Relaxed surfaces of Hf3PtC2 (C2/m)

Miller indices refer to the conventional cell with roughly a = 34.8 Å, b = 4.6 Å, c = 3.3 Å, beta = 92.3°. A slab's termination, or an adsorbate's site, needn't be the most stable one. Unless it was free, the lattice is the bulk crystal's, which may come from another functional.

A (100) slab (6 C, 9 Hf and 3 Pt atoms), relaxed in r2SCAN with the first 8 atoms held:
18
Lattice="3.2927 0 0 0 4.6232 0 0 0 30.3051" pbc="T T F"
C 1.193 2.312 12.008
Hf 1.178 0 12.224
C 2.808 0 13.697
Hf 2.817 2.312 13.737
Hf 1.166 0 15.401
C 1.17 2.312 15.355
C 2.813 0 17.012
Hf 2.817 2.312 16.966
Hf 3.253 0 7.489
Pt 1.522 2.312 7.829
Pt 1.675 0 9.521
Hf 2.895 2.312 10.4
Hf 1.167 0 18.617
C 1.17 2.312 18.675
Hf 2.803 2.312 20.149
C 2.796 0 20.358
Hf 1.151 0 21.909
Pt 2.396 2.312 22.754

A (010) slab (30 C, 45 Hf and 15 Pt atoms), relaxed in r2SCAN:
90
Lattice="3.2927 0 0 1.9115 34.7342 0 0 0 24.2465" pbc="T T F"
Hf 0.639 2.908 7.522
C 2.279 4.387 7.473
C 2.302 7.765 7.462
C 2.305 11.105 7.46
C 2.899 23.629 7.46
C 2.902 26.969 7.462
C 2.925 30.348 7.473
Hf 4.565 31.827 7.522
Hf 0.655 6.179 7.557
Hf 0.662 9.376 7.581
Hf 3.969 12.543 7.57
Hf 1.235 22.191 7.57
Hf 4.542 25.358 7.581
Hf 4.549 28.556 7.557
Pt 1.646 0 7.66
Pt 0.986 15.238 7.702
Pt 4.218 19.496 7.702
Hf 2.602 17.367 7.799
Hf 0 0 9.751
Hf 2.286 4.665 9.828
C 0.656 6.152 9.767
Hf 2.309 7.833 9.835
C 0.664 9.437 9.774
Hf 2.316 11.067 9.837
C 3.988 12.761 9.78
Hf 2.406 14.418 9.847
Hf 2.798 20.316 9.847
C 1.216 21.973 9.78
Hf 2.888 23.667 9.837
C 4.54 25.297 9.774
Hf 2.896 26.901 9.835
C 4.548 28.582 9.767
Hf 2.918 30.069 9.828
Pt 1.58 2.087 9.858
Pt 0.956 17.367 9.907
Pt 3.624 32.647 9.858
Pt 1.646 0 12.123
Hf 0.469 2.887 12.123
C 2.233 4.492 12.123
Hf 0.647 6.177 12.123
C 2.297 7.8 12.123
Hf 0.661 9.411 12.123
C 2.317 11.095 12.123
Hf 3.977 12.589 12.123
Pt 0.976 15.291 12.123
Hf 2.602 17.367 12.123
Pt 4.228 19.443 12.123
Hf 1.227 22.145 12.123
C 2.888 23.639 12.123
Hf 4.543 25.323 12.123
C 2.907 26.934 12.123
Hf 4.557 28.557 12.123
C 2.971 30.242 12.123
Hf 4.735 31.847 12.123
Pt 0.956 17.367 14.34
Pt 1.58 2.087 14.388
Hf 2.286 4.665 14.419
Hf 2.309 7.833 14.412
Hf 2.316 11.067 14.409
Hf 2.406 14.418 14.399
Hf 2.798 20.316 14.399
Hf 2.888 23.667 14.409
Hf 2.896 26.901 14.412
Hf 2.918 30.069 14.419
Pt 3.624 32.647 14.388
Hf 0 0 14.495
C 0.656 6.152 14.48
C 0.664 9.437 14.472
C 3.988 12.761 14.467
C 1.216 21.973 14.467
C 4.54 25.297 14.472
C 4.548 28.582 14.48
Hf 2.602 17.367 16.448
Pt 0.986 15.238 16.544
Pt 4.218 19.496 16.544
Pt 1.646 0 16.586
Hf 0.639 2.908 16.725
Hf 0.655 6.179 16.689
Hf 0.662 9.376 16.666
Hf 3.969 12.543 16.676
Hf 1.235 22.191 16.676
Hf 4.542 25.358 16.666
Hf 4.549 28.556 16.689
Hf 4.565 31.827 16.725
C 2.279 4.387 16.774
C 2.302 7.765 16.784
C 2.305 11.105 16.787
C 2.899 23.629 16.787
C 2.902 26.969 16.784
C 2.925 30.348 16.774

A (110) slab (18 C, 27 Hf and 9 Pt atoms), relaxed in r2SCAN with the first 18 atoms held:
54
Lattice="3.2927 0 0 -0.6906 17.5203 0 0 0 28.3643" pbc="T T F"
Hf 2.205 14.94 12.083
C 0.503 13.356 12.294
Hf 2.126 11.643 12.522
C 0.479 10.039 12.735
Hf 2.126 8.442 12.948
C 0.484 6.753 13.172
Hf 2.115 5.292 13.367
Pt 1.572 2.654 13.718
Hf 0 0.61 13.99
Pt 1.03 16.086 14.262
Hf 0.488 13.448 14.613
C 2.118 11.987 14.808
Hf 0.476 10.298 15.033
C 2.123 8.701 15.245
Hf 0.476 7.098 15.459
C 2.099 5.384 15.687
Hf 0.397 3.801 15.897
Pt 1.646 0.915 16.282
C 0.518 12.78 7.751
Hf 2.168 14.238 7.861
Hf 2.156 11.056 8.033
C 0.515 9.459 8.129
Hf 2.164 7.885 8.438
C 0.555 6.17 8.545
Pt 0.942 2.343 8.814
Hf 2.218 4.725 8.795
Hf 2.888 0.232 9.585
Pt 0.567 15.706 9.696
Hf 0.507 12.864 10.091
C 2.148 11.344 10.226
Hf 0.5 9.711 10.482
C 2.152 8.089 10.628
Hf 0.513 6.509 10.882
C 2.156 4.763 11.03
Hf 0.501 3.214 11.257
Pt 1.432 0.271 11.754
Hf 2.101 15.563 16.765
C 0.442 13.991 16.96
Hf 2.088 12.232 17.106
C 0.449 10.641 17.355
Hf 2.102 9.023 17.506
C 0.455 7.371 17.763
Hf 2.097 5.873 17.893
Pt 2.003 3.109 18.077
Hf 0.411 1.044 18.649
Hf 0.381 14.001 19.2
Pt 1.656 16.39 19.231
C 2.045 12.546 19.437
Hf 0.437 10.829 19.548
C 2.085 9.248 19.853
Hf 0.447 7.633 19.961
Hf 0.438 4.372 20.159
C 2.08 5.903 20.211
Pt 2.022 2.021 20.614

A (10 0 1) slab (30 C, 45 Hf and 15 Pt atoms), relaxed in r2SCAN with the first 35 atoms held:
90
Lattice="4.6232 0 0 -2.3116 24.4105 0 0 0 25.7665" pbc="T T F"
Pt 0 2.199 11.239
Pt 2.312 6.032 12.185
Hf 2.312 9.858 12.271
Hf 2.312 3.356 12.41
Hf 0 7.462 12.424
C 0 9.716 12.433
Hf 0 12.086 12.374
C 2.312 12.052 12.396
C 0 14.394 12.408
Hf 2.312 14.424 12.373
Hf 0 16.697 12.447
C 2.312 16.728 12.412
Hf 2.312 19.035 12.446
C 0 19.07 12.424
C 2.312 21.406 12.387
Hf 2.312 23.66 12.396
Hf 0 21.264 12.549
Pt 2.312 0.679 12.635
Pt 0 4.512 13.581
Pt 2.312 8.346 14.528
Hf 2.312 12.172 14.614
Hf 0 1.563 14.738
Hf 0 14.4 14.716
C 2.312 14.366 14.738
Hf 2.312 16.738 14.715
C 2.312 23.72 14.729
Hf 2.312 5.669 14.753
Hf 0 9.775 14.767
C 0 12.029 14.776
C 0 16.708 14.75
Hf 0 19.011 14.79
C 2.312 19.041 14.755
Hf 2.312 21.349 14.789
C 0 21.384 14.767
Hf 0 23.577 14.891
Pt 2.312 1.598 7.499
Hf 2.312 5.223 7.603
C 0 5.022 7.708
C 2.312 7.366 7.735
C 0 9.748 7.704
C 2.312 12.095 7.722
C 2.312 16.817 7.72
Hf 0 23.168 7.73
Hf 0 7.475 7.841
Hf 2.312 9.819 7.796
Hf 0 12.085 7.836
C 0 14.446 7.753
Hf 0 16.603 7.841
Hf 2.312 14.375 7.854
Hf 2.312 18.99 7.85
Pt 0 20.393 7.865
Hf 0 2.866 8.148
Pt 2.312 24.119 8.913
Pt 2.312 3.816 9.874
Hf 2.312 1.056 9.992
Hf 2.312 7.558 9.978
C 2.312 9.772 10.016
C 0 12.092 10.05
C 2.312 19.096 10.039
C 0 7.424 10.055
Hf 0 9.785 10.077
Hf 2.312 12.103 10.069
Hf 0 14.385 10.114
C 2.312 14.422 10.057
Hf 2.312 16.708 10.123
C 0 16.76 10.056
Hf 2.312 21.379 10.108
Hf 0 5.2 10.205
Hf 0 18.962 10.18
Pt 0 22.794 10.231
Pt 2.312 2.929 14.958
Pt 0 6.877 15.788
Hf 0 3.929 16.693
Hf 0 12.201 16.991
Hf 2.312 14.527 16.978
Hf 0 16.747 16.967
Hf 2.312 19.041 16.987
Hf 0 21.313 17.027
Hf 2.312 23.654 16.99
C 0 1.725 17.111
Hf 2.312 8.047 17.07
Pt 2.312 11.014 17.139
C 0 14.379 17.099
C 2.312 16.691 17.065
C 0 19.044 17.104
C 2.312 21.388 17.127
C 0 23.771 17.124
Hf 2.312 1.508 17.244
Pt 2.312 5.205 17.272
Pt 0 9.387 17.455
